Relaxed structures from a DFT study of F on O's site in amorphous In-Ga-Zn oxide (In:Ga:Zn = 1:3:6)

They can include metastable forms and reference structures, such as a clean host or a free molecule. Learned potentials proposed many of the starting structures, and made any amorphous part.

A periodic cell (FGa21In7O83Zn42, charge +1), relaxed in r2SCAN:
154
Lattice="12.4301 0 0 0 12.4301 0 0 0 12.4301" pbc="T T T"
Ga 8.201 9.54 0.059
O 0.593 4.316 0.26
Ga 3.671 8.779 0.33
Zn 5.656 11.451 0.285
Zn 6.315 6.844 0.383
Zn 3.36 1.499 0.463
Zn 5.178 4.072 0.898
O 3.54 5.198 0.896
O 7.563 11.084 0.898
O 5.089 9.758 1.008
Zn 11.381 3.464 1.135
Ga 8.819 12.413 1.159
Zn 11.28 8.581 1.313
O 9.355 8.919 1.314
O 4.514 0.211 1.359
Ga 1.98 4.335 1.428
O 11.508 6.551 1.475
Zn 9.574 5.915 1.693
O 0.666 9.88 1.671
O 2.791 8.126 1.789
O 10.629 12.126 1.819
O 2.605 2.672 1.866
O 9.681 3.937 2.048
O 7.892 1.206 2.123
O 5.782 6.38 2.135
Zn 5.999 1.036 2.295
O 5.794 3.026 2.392
Zn 0.1 11.573 2.51
O 1.692 0.222 2.636
Zn 7.921 3.14 2.553
In 3.67 6.449 2.748
O 12.313 2.953 2.815
O 1.679 5.444 2.89
Zn 5.196 9.419 2.864
Zn 3.519 12.121 2.999
Ga 1.357 1.938 3.128
Zn 0.174 6.81 3.057
Ga 1.889 9.283 3.052
O 8.514 6.677 3.29
O 11.134 8.327 3.414
In 9.081 8.85 3.376
Ga 6.566 7.136 3.581
O 3.468 10.277 3.594
Zn 10.256 0.009 3.734
Zn 10.617 3.297 3.686
O 7.029 9.009 3.831
O 4.638 7.845 4.023
O 4.915 0.707 4.073
In 4.618 2.927 4.147
O 1.469 7.817 4.184
O 0.735 10.456 4.187
O 7.578 3.764 4.363
O 4.077 4.949 4.391
O 12.145 0.525 4.521
O 9.743 1.731 4.457
O 2.394 2.61 4.582
Zn 2.11 4.55 4.568
O 9.795 10.671 4.558
O 10.588 4.697 5.061
In 8.537 5.425 5.083
In 11.55 9.401 5.116
Zn 3.818 9.238 5.225
Zn 8.029 2.196 5.354
O 6.711 6.632 5.379
Ga 0.883 11.851 5.388
O 7.431 0.353 5.648
Ga 5.634 0.532 5.82
Zn 11.034 1.418 5.848
F 9.553 8.201 5.776
Zn 4.97 5.838 5.918
Zn 6.989 8.548 5.915
O 1.015 5.117 5.995
Zn 1.468 7.014 5.968
Zn 8.655 11.356 6.045
O 5.3 2.352 6.13
O 2.151 0.304 6.312
Ga 11.848 4.365 6.325
Zn 2.088 2.215 6.496
O 12.189 7.962 6.596
O 5.234 9.052 6.573
O 12.28 10.855 6.679
O 2.61 9.667 6.764
O 12.218 2.584 6.87
O 3.274 6.497 6.859
O 10.024 0.225 7.116
O 8.736 5.901 7.118
O 7.801 9.94 7.11
O 8.412 2.795 7.178
O 5.03 11.988 7.277
In 10.468 7.05 7.402
Zn 3.093 11.489 7.42
O 3.115 3.457 7.573
O 5.622 4.959 7.591
Zn 3.891 8.201 7.629
Zn 0.884 9.363 7.574
Ga 5.03 3.234 7.728
Zn 5.98 10.337 7.846
O 11.16 5.05 7.935
Ga 8.777 1.292 8.12
Ga 11.305 11.654 8.069
Zn 9.196 4.2 8.218
Ga 2.862 5.213 8.205
Zn 7.074 6.016 8.345
Ga 11.867 2.151 8.7
O 1.313 6.171 8.748
O 10.453 10.296 8.825
O 7.577 0.237 8.912
O 12.426 0.422 8.938
O 6.843 7.835 8.982
In 8.535 9.274 8.974
O 10.075 2.275 9.207
Zn 5.214 0.114 9.259
O 5.199 2.204 9.3
O 9.97 7.753 9.3
O 3.147 11.894 9.341
Ga 12.366 5.127 9.39
O 3.414 8.25 9.418
O 0.7 9.054 9.412
O 0.464 3.378 9.569
O 8.303 5.134 9.692
O 5.49 10.13 9.771
O 3.513 4.837 9.899
Ga 1.742 7.641 9.923
Zn 3.478 10.123 10.018
Zn 11.295 9.128 10.12
Zn 1.556 0.114 10.285
Zn 3.526 2.994 10.376
Ga 5.873 8.42 10.457
Zn 7.98 11.987 10.649
Zn 9.649 6.396 10.675
O 11.482 5.842 10.75
O 8.598 10.188 10.81
Ga 6.139 2.02 11.023
O 6.072 0.168 11.138
Zn 9.617 2.172 11.145
O 2.256 1.736 11.217
O 7.772 2.804 11.335
Zn 0.674 2.815 11.447
Ga 7.696 4.667 11.39
Zn 3.569 5.945 11.471
O 1.815 6.938 11.581
O 4.649 7.606 11.678
O 0.427 11.764 11.688
O 9.369 0.339 11.845
O 7.164 8.203 11.817
O 2.622 9.906 11.762
O 6.045 5.127 11.931
O 11.879 8.912 11.908
O 4.729 2.653 11.988
O 11.343 2.194 12.069
Ga 0.851 10.063 12.234
Zn 11.33 0.224 12.32
O 8.853 5.769 12.318
Zn 0.136 6.295 12.289

A periodic cell (FGa21In7O83Zn42, charge +1), relaxed in HSE06:
154
Lattice="12.4301 0 0 0 12.4301 0 0 0 12.4301" pbc="T T T"
Ga 8.19 9.544 0.066
O 0.592 4.315 0.263
Ga 3.676 8.782 0.328
Zn 5.651 11.458 0.292
Zn 3.378 1.498 0.441
Zn 6.292 6.834 0.379
Zn 5.178 4.061 0.888
O 3.553 5.207 0.887
O 7.56 11.095 0.885
O 5.086 9.759 1.008
Ga 8.816 12.416 1.149
Zn 11.401 3.434 1.153
Zn 11.267 8.592 1.313
O 9.346 8.946 1.325
O 4.516 0.216 1.368
Ga 1.996 4.353 1.405
O 11.515 6.572 1.473
Zn 9.587 5.904 1.686
O 0.679 9.905 1.691
O 2.59 2.677 1.814
O 2.809 8.132 1.792
O 10.614 12.124 1.821
O 7.889 1.203 2.115
O 9.696 3.932 2.051
O 5.774 6.407 2.143
Zn 5.995 1.047 2.313
O 5.79 3.032 2.402
Zn 7.938 3.127 2.564
Zn 0.106 11.584 2.562
O 1.699 0.231 2.703
In 3.678 6.456 2.746
O 12.326 2.938 2.838
O 1.702 5.445 2.872
Zn 5.181 9.404 2.86
Zn 0.185 6.814 3.048
Zn 3.532 12.128 3.018
Ga 1.4 1.966 3.104
Ga 1.895 9.283 3.056
O 8.515 6.673 3.293
O 11.122 8.337 3.42
In 9.078 8.841 3.374
Ga 6.572 7.136 3.586
O 3.471 10.276 3.599
Zn 10.621 3.295 3.692
Zn 10.217 12.424 3.734
O 7.036 9 3.833
O 4.635 7.843 4.031
O 4.923 0.723 4.09
In 4.662 2.947 4.168
O 1.48 7.806 4.17
O 0.742 10.428 4.218
O 7.581 3.762 4.367
O 4.094 4.952 4.385
O 12.089 0.45 4.53
O 9.74 1.731 4.453
O 2.434 2.62 4.561
Zn 2.13 4.554 4.552
O 9.772 10.652 4.563
O 10.574 4.693 5.064
In 8.533 5.423 5.077
In 11.534 9.404 5.114
Zn 3.814 9.239 5.23
Zn 8.043 2.198 5.369
O 6.716 6.632 5.377
Ga 0.864 11.834 5.401
O 7.428 0.351 5.645
Ga 5.641 0.539 5.83
Zn 11.022 1.397 5.846
F 9.553 8.204 5.797
Zn 4.969 5.85 5.917
Zn 6.974 8.558 5.909
O 0.999 5.11 5.954
Zn 1.451 7.003 5.957
O 5.308 2.358 6.138
Zn 8.643 11.351 6.057
O 2.124 0.303 6.311
Ga 11.843 4.362 6.313
Zn 2.12 2.213 6.469
O 12.175 7.958 6.579
O 5.226 9.047 6.582
O 12.26 10.842 6.693
O 2.603 9.667 6.77
O 12.195 2.585 6.857
O 3.268 6.495 6.855
O 10.018 0.221 7.129
O 8.742 5.898 7.104
O 7.794 9.938 7.128
O 8.424 2.791 7.185
O 5.027 11.992 7.276
In 10.467 7.045 7.394
Zn 3.088 11.496 7.412
O 3.121 3.462 7.567
O 5.619 4.967 7.595
Zn 3.87 8.2 7.631
Zn 0.871 9.353 7.564
Ga 5.033 3.246 7.73
O 11.167 5.058 7.919
Zn 5.971 10.333 7.851
Ga 8.788 1.298 8.132
Ga 11.298 11.654 8.079
Zn 9.2 4.206 8.207
Ga 2.876 5.216 8.204
Zn 7.081 6.024 8.346
Ga 11.867 2.15 8.683
O 1.321 6.156 8.74
O 7.582 0.27 8.928
O 12.423 0.426 8.93
O 10.438 10.328 8.871
O 6.864 7.84 9.002
In 8.547 9.273 8.971
O 10.086 2.275 9.206
Zn 5.17 0.115 9.269
O 5.199 2.209 9.292
O 9.975 7.761 9.276
O 3.137 11.877 9.339
Ga 12.37 5.123 9.371
O 3.389 8.241 9.415
O 0.685 9.03 9.398
O 0.448 3.377 9.563
O 8.307 5.132 9.686
O 5.476 10.117 9.772
O 3.518 4.841 9.894
Ga 1.726 7.63 9.917
Zn 3.469 10.105 10.025
Zn 11.302 9.13 10.125
Zn 1.552 0.122 10.284
Zn 3.542 2.997 10.37
Ga 5.899 8.43 10.47
Zn 7.968 11.979 10.648
O 11.497 5.862 10.72
Zn 9.658 6.386 10.65
O 8.549 10.172 10.805
Ga 6.153 2.016 11.001
O 6.055 0.171 11.129
Zn 9.626 2.156 11.138
O 2.259 1.747 11.203
O 7.779 2.804 11.316
Zn 0.668 2.819 11.441
Ga 7.714 4.663 11.387
Zn 3.562 5.962 11.46
O 1.805 6.93 11.57
O 4.65 7.617 11.666
O 0.437 11.775 11.702
O 9.367 0.331 11.841
O 7.158 8.203 11.844
O 2.616 9.9 11.771
O 6.074 5.115 11.943
O 11.879 8.948 11.922
O 4.748 2.647 11.974
O 11.347 2.185 12.078
Zn 11.327 0.218 12.336
O 8.883 5.75 12.304
Zn 0.126 6.282 12.28
Ga 0.854 10.081 12.258

A periodic cell (FGa21In7O83Zn42, charge -1), relaxed in r2SCAN:
154
Lattice="12.4301 0 0 0 12.4301 0 0 0 12.4301" pbc="T T T"
Ga 1.011 10.194 0.025
O 0.542 4.333 0.212
Zn 3.505 1.465 0.33
Ga 3.757 8.848 0.347
Zn 5.742 11.393 0.28
Zn 6.143 6.833 0.367
O 7.707 10.963 0.589
Zn 5.191 4.002 0.706
O 3.591 5.215 0.769
Zn 11.4 3.43 1.143
O 5.166 9.764 1.093
Ga 8.855 12.293 1.076
Ga 2.029 4.376 1.265
Zn 11.281 8.54 1.343
O 9.407 8.975 1.312
O 4.524 0.162 1.354
O 11.493 6.473 1.51
O 2.578 2.662 1.617
Zn 9.567 5.806 1.771
O 2.8 8.188 1.76
O 10.636 12.132 1.82
O 0.833 10.142 1.852
O 7.928 1.036 2.13
O 9.69 3.813 2.104
O 5.734 6.339 2.137
Zn 6.019 0.987 2.238
O 5.89 2.991 2.213
Zn 7.948 3.027 2.487
In 3.643 6.478 2.702
Zn 0.099 11.702 2.744
O 12.341 2.86 2.804
O 1.74 5.392 2.801
O 1.748 0.265 2.891
Zn 5.231 9.461 2.941
Ga 1.525 2.044 3.037
Zn 0.236 6.789 3.027
Ga 1.953 9.332 3.127
Zn 3.582 12.175 3.076
O 8.469 6.595 3.262
In 9.071 8.771 3.338
O 11.178 8.343 3.374
Ga 6.519 7.13 3.564
Zn 10.679 3.196 3.703
O 3.531 10.314 3.685
Zn 10.085 12.396 3.705
O 7.03 8.983 3.83
O 4.621 7.84 4.008
O 5.04 0.754 4.068
O 1.577 7.753 4.113
In 5.074 3.11 4.158
O 7.357 3.671 4.343
O 4.16 4.981 4.37
O 0.788 10.379 4.392
O 9.67 1.701 4.452
O 2.546 2.657 4.483
Zn 2.21 4.558 4.543
O 11.956 0.327 4.584
O 9.727 10.639 4.562
O 10.471 4.628 5
In 8.45 5.354 5.08
In 11.482 9.408 5.116
O 6.683 6.612 5.345
Zn 3.819 9.177 5.274
Zn 8.011 2.178 5.392
F 9.4 8.111 5.533
Ga 0.792 11.828 5.516
O 7.422 0.366 5.793
O 0.918 5.144 5.791
Ga 5.611 0.521 5.861
Zn 10.937 1.375 5.877
Zn 4.942 5.912 5.944
Zn 1.413 7.024 5.942
Zn 7.066 8.508 5.948
Zn 8.635 11.34 6.075
O 5.283 2.346 6.153
O 2.106 0.309 6.334
Zn 2.311 2.192 6.346
Ga 11.767 4.429 6.262
O 12.152 7.961 6.51
O 5.249 8.94 6.583
O 12.073 2.636 6.815
O 3.233 6.496 6.829
O 2.578 9.611 6.794
O 12.166 10.855 6.833
O 8.485 2.889 7.131
O 8.643 5.88 7.078
O 7.818 9.947 7.135
O 9.941 0.237 7.24
O 4.999 11.932 7.28
Zn 3.073 11.428 7.369
O 3.088 3.504 7.497
In 10.284 7.243 7.514
O 5.622 4.968 7.584
Zn 0.817 9.303 7.572
Ga 4.992 3.263 7.725
Zn 3.908 8.174 7.702
Zn 6.01 10.257 7.839
O 11.098 5.154 7.854
Ga 8.814 1.459 8.186
Zn 9.205 4.315 8.233
Ga 2.815 5.232 8.188
Ga 11.242 11.691 8.232
Zn 7.046 6.056 8.38
Ga 11.872 2.241 8.645
O 1.232 6.141 8.646
O 12.402 0.521 8.953
O 6.84 7.871 8.956
In 8.794 9.079 8.956
O 5.088 2.145 9.2
O 10.114 2.441 9.22
O 7.586 0.868 9.33
Ga 12.25 5.176 9.327
O 10.359 10.618 9.341
O 2.946 11.78 9.299
O 3.165 8.132 9.381
O 0.509 9.007 9.41
Zn 4.886 12.274 9.432
O 0.423 3.466 9.564
O 5.174 10.104 9.607
O 8.369 5.277 9.738
O 3.508 4.853 9.851
Ga 1.51 7.56 9.908
Zn 3.236 9.958 9.978
Zn 1.485 0.159 10.272
Zn 3.607 3.013 10.355
O 7.691 10.081 10.438
Ga 6.122 8.686 10.474
Zn 11.351 9.34 10.482
O 11.479 6.143 10.606
Zn 7.943 11.919 10.628
Ga 6.297 1.879 10.704
Zn 9.613 6.566 10.929
O 9.666 8.471 10.935
O 5.924 0.068 11.098
Zn 9.605 2.149 11.132
O 2.277 1.76 11.152
Zn 3.611 6.079 11.342
Zn 0.685 2.82 11.412
O 7.785 2.809 11.357
Ga 7.714 4.661 11.381
O 1.774 6.842 11.534
O 4.659 7.744 11.599
O 0.428 11.767 11.702
O 9.414 0.269 11.764
O 4.884 2.557 11.828
O 6.043 5.157 11.827
O 2.725 10.048 11.845
O 7.167 8.082 11.912
O 11.35 2.188 12.059
O 12.212 8.885 12.146
Ga 8.441 9.342 12.192
Zn 0.078 6.315 12.276
Zn 11.353 0.241 12.356
O 8.957 5.528 12.406

A periodic cell (FGa21In7O83Zn42, charge -1), relaxed in HSE06:
154
Lattice="12.4301 0 0 0 12.4301 0 0 0 12.4301" pbc="T T T"
Ga 1.011 10.209 0.032
O 0.56 4.327 0.228
Zn 3.505 1.474 0.336
Zn 6.133 6.825 0.344
Ga 3.76 8.847 0.349
Zn 5.739 11.397 0.285
O 7.713 10.977 0.555
Zn 5.197 3.995 0.7
O 3.599 5.212 0.772
Zn 11.417 3.405 1.15
O 5.158 9.769 1.096
Ga 8.861 12.291 1.074
Ga 2.044 4.374 1.278
Zn 11.25 8.534 1.325
O 9.38 8.979 1.317
O 4.536 0.17 1.361
O 11.499 6.485 1.505
O 2.579 2.663 1.631
Zn 9.571 5.801 1.761
O 2.824 8.184 1.772
O 10.632 12.125 1.822
O 0.864 10.148 1.856
O 7.929 1.026 2.123
O 9.698 3.814 2.097
O 5.737 6.368 2.133
O 5.908 3.005 2.225
Zn 6.016 1.003 2.263
Zn 7.967 3.011 2.482
In 3.662 6.475 2.695
O 12.342 2.852 2.808
O 1.765 5.405 2.801
Zn 0.122 11.695 2.756
O 1.756 0.273 2.898
Zn 5.219 9.441 2.939
Ga 1.524 2.045 3.049
Zn 0.244 6.795 3.018
Ga 1.963 9.33 3.126
Zn 3.59 12.18 3.081
O 8.471 6.592 3.262
In 9.069 8.767 3.335
O 11.163 8.356 3.366
Ga 6.53 7.129 3.562
Zn 10.679 3.202 3.701
O 3.534 10.313 3.691
Zn 10.097 12.391 3.706
O 7.036 8.974 3.827
O 4.617 7.83 4.016
O 5.04 0.778 4.079
O 1.56 7.768 4.114
In 5.148 3.141 4.176
O 7.382 3.669 4.351
O 4.178 4.966 4.367
O 0.782 10.379 4.397
O 9.683 1.7 4.454
O 2.499 2.661 4.504
Zn 2.221 4.557 4.539
O 11.956 0.318 4.592
O 9.728 10.632 4.565
O 10.465 4.622 5.006
In 8.457 5.364 5.072
In 11.481 9.406 5.099
O 6.687 6.604 5.335
Zn 3.814 9.178 5.278
Zn 8.038 2.173 5.408
F 9.402 8.102 5.527
Ga 0.785 11.819 5.527
O 7.42 0.361 5.776
O 0.904 5.147 5.77
Ga 5.618 0.534 5.863
Zn 10.94 1.364 5.883
Zn 4.936 5.924 5.941
Zn 1.392 7.02 5.935
Zn 7.054 8.508 5.939
Zn 8.627 11.332 6.073
O 5.305 2.359 6.155
Ga 11.764 4.431 6.26
O 2.086 0.303 6.351
Zn 2.295 2.19 6.351
O 12.131 7.969 6.499
O 5.239 8.929 6.587
O 12.057 2.643 6.821
O 3.222 6.492 6.83
O 2.569 9.613 6.801
O 12.154 10.856 6.834
O 8.647 5.876 7.064
O 7.815 9.939 7.131
O 9.938 0.242 7.25
O 8.476 2.878 7.15
O 5.001 11.936 7.27
Zn 3.073 11.435 7.374
O 3.092 3.501 7.503
In 10.272 7.245 7.505
O 5.61 4.977 7.586
Zn 0.796 9.306 7.566
Ga 4.994 3.271 7.723
Zn 3.879 8.173 7.699
O 11.098 5.165 7.845
Zn 6.004 10.251 7.828
Ga 8.818 1.456 8.203
Zn 9.207 4.317 8.223
Ga 2.822 5.23 8.191
Ga 11.237 11.69 8.232
Zn 7.047 6.054 8.378
Ga 11.865 2.238 8.646
O 1.236 6.13 8.65
O 12.393 0.521 8.953
O 6.846 7.868 8.957
In 8.791 9.078 8.95
O 5.105 2.163 9.198
O 10.116 2.438 9.223
O 7.595 0.863 9.343
Ga 12.248 5.177 9.313
O 10.357 10.609 9.326
O 2.949 11.775 9.305
O 3.149 8.136 9.383
O 0.487 8.98 9.397
Zn 4.887 12.263 9.433
O 0.406 3.468 9.559
O 5.175 10.099 9.601
O 8.365 5.268 9.731
O 3.504 4.856 9.853
Ga 1.503 7.556 9.903
Zn 3.242 9.955 9.993
Zn 1.491 0.17 10.274
Zn 3.623 3.013 10.353
O 7.692 10.076 10.419
Ga 6.127 8.69 10.462
Zn 11.339 9.33 10.474
O 11.475 6.121 10.602
Zn 7.936 11.913 10.649
Ga 6.302 1.876 10.699
Zn 9.611 6.559 10.912
O 9.651 8.467 10.934
O 5.919 0.072 11.094
Zn 9.607 2.139 11.13
O 2.279 1.773 11.15
Zn 3.589 6.086 11.345
Zn 0.685 2.833 11.405
O 7.787 2.809 11.35
Ga 7.722 4.655 11.375
O 1.756 6.845 11.53
O 4.65 7.745 11.595
O 0.45 11.79 11.722
O 9.424 0.269 11.768
O 4.891 2.55 11.829
O 6.059 5.145 11.829
O 7.141 8.106 11.916
O 2.719 10.034 11.852
O 11.355 2.189 12.057
O 12.19 8.933 12.152
Ga 8.433 9.338 12.185
Zn 0.072 6.282 12.269
Zn 11.358 0.245 12.363
O 8.949 5.536 12.399
